Relaxed surfaces of ScSbTe3 (R3m)

Miller indices refer to the conventional cell with roughly a = 4.2 Å, c = 30.7 Å. A slab's termination, or an adsorbate's site, needn't be the most stable one. Unless it was free, the lattice is the bulk crystal's, which may come from another functional.

A (11-20) slab (4 Sb, 4 Sc and 12 Te atoms), relaxed in RPBE with the first 10 atoms held:
20
Lattice="7.2732 0 0 2.4244 10.204 0 0 0 21.1988" pbc="T T F"
Te 1.212 1.535 9.55
Te 6.061 4.519 9.55
Sb 3.637 6.222 9.55
Te 8.485 8.384 9.55
Sc 6.061 10.187 9.55
Te 4.849 1.535 11.649
Te 2.424 4.519 11.649
Sb 7.273 6.222 11.649
Te 4.849 8.384 11.649
Sc 2.424 10.187 11.649
Te 4.884 1.106 7.181
Te 2.533 4.702 7.359
Sb 7.423 6.138 7.6
Te 4.752 8.371 7.558
Sc 2.473 10.106 7.689
Sc 6.109 10.106 13.51
Sb 3.786 6.138 13.599
Te 8.389 8.371 13.641
Te 6.17 4.702 13.839
Te 1.247 1.106 14.017

A (11-20) slab with H added as an adsorbate (1 H, 4 Sb, 4 Sc and 12 Te atoms), relaxed in RPBE with the first 10 atoms held:
21
Lattice="7.2732 0 0 2.4244 10.204 0 0 0 21.1988" pbc="T T F"
Te 4.884 1.106 5.931
Te 2.533 4.702 6.109
Te 4.752 8.371 6.308
Sb 7.423 6.138 6.35
Sc 2.473 10.106 6.439
Te 1.212 1.535 8.3
Te 6.061 4.519 8.3
Sb 3.637 6.222 8.3
Te 8.485 8.384 8.3
Sc 6.061 10.187 8.3
Te 4.983 1.637 10.32
Te 4.819 8.398 10.388
Sc 0.155 0.08 10.736
Te 2.52 4.623 10.966
Sb 7.396 6.31 11.088
Sc 6.127 10.171 12.123
Te 8.436 8.532 12.731
Te 1.381 1.201 13.015
Te 6.332 4.636 13.128
Sb 3.835 5.931 13.184
H 3.256 4.693 14.272

A (11-20) slab with H added as an adsorbate (1 H, 4 Sb, 4 Sc and 12 Te atoms, net moment 1 μB), relaxed in RPBE with the first 10 atoms held:
21
Lattice="7.2732 0 0 2.4244 10.204 0 0 0 21.1988" pbc="T T F"
Te 4.884 1.106 5.931
Te 2.533 4.702 6.109
Te 4.752 8.371 6.308
Sb 7.423 6.138 6.35
Sc 2.473 10.106 6.439
Te 1.212 1.535 8.3
Te 6.061 4.519 8.3
Sb 3.637 6.222 8.3
Te 8.485 8.384 8.3
Sc 6.061 10.187 8.3
Te 4.954 1.654 10.39
Te 4.783 8.368 10.442
Sc 0.063 0.01 10.554
Te 2.539 4.672 11.027
Sb 7.355 6.25 11.017
Sc 6.161 10.093 12.1
H 1.859 2.55 12.481
Te 8.43 8.502 12.666
Te 1.289 1.088 13.144
Te 6.242 4.753 13.189
Sb 3.722 5.921 13.272

A (11-20) slab with H added as an adsorbate (1 H, 4 Sb, 4 Sc and 12 Te atoms), relaxed in RPBE with the first 10 atoms held:
21
Lattice="7.2732 0 0 2.4244 10.204 0 0 0 21.1988" pbc="T T F"
Te 4.884 1.106 5.931
Te 2.533 4.702 6.109
Te 4.752 8.371 6.308
Sb 7.423 6.138 6.35
Sc 2.473 10.106 6.439
Te 1.212 1.535 8.3
Te 6.061 4.519 8.3
Sb 3.637 6.222 8.3
Te 8.485 8.384 8.3
Sc 6.061 10.187 8.3
Te 4.83 1.644 10.381
Te 4.665 8.403 10.445
Sc 7.32 0.229 10.712
Te 2.704 4.806 10.973
Sb 7.656 6.386 11.023
Sc 6.025 10.152 12.273
Te 8.497 8.691 12.735
Te 1.315 1.404 12.957
Sb 4.335 7.014 13.001
Te 6.38 5.098 13.201
H 5.424 8.455 13.498

A (11-20) slab (4 Sb, 4 Sc and 12 Te atoms), relaxed in RPBE with the first 10 atoms held:
20
Lattice="7.2732 0 0 2.4244 10.204 0 0 0 21.1988" pbc="T T F"
Te 4.884 1.106 5.931
Te 2.533 4.702 6.109
Te 4.752 8.371 6.308
Sb 7.423 6.138 6.35
Sc 2.473 10.106 6.439
Te 1.212 1.535 8.3
Te 6.061 4.519 8.3
Sb 3.637 6.222 8.3
Te 8.485 8.384 8.3
Sc 6.061 10.187 8.3
Te 4.886 1.695 10.334
Te 4.688 8.379 10.525
Sc 0.054 0.173 10.757
Sb 7.396 6.361 10.94
Te 2.522 4.714 11.035
Sc 3.629 0.073 12.169
Te 8.334 8.588 12.691
Sb 3.894 6.444 12.764
Te 1.307 1.288 13.03
Te 6.195 4.864 13.048
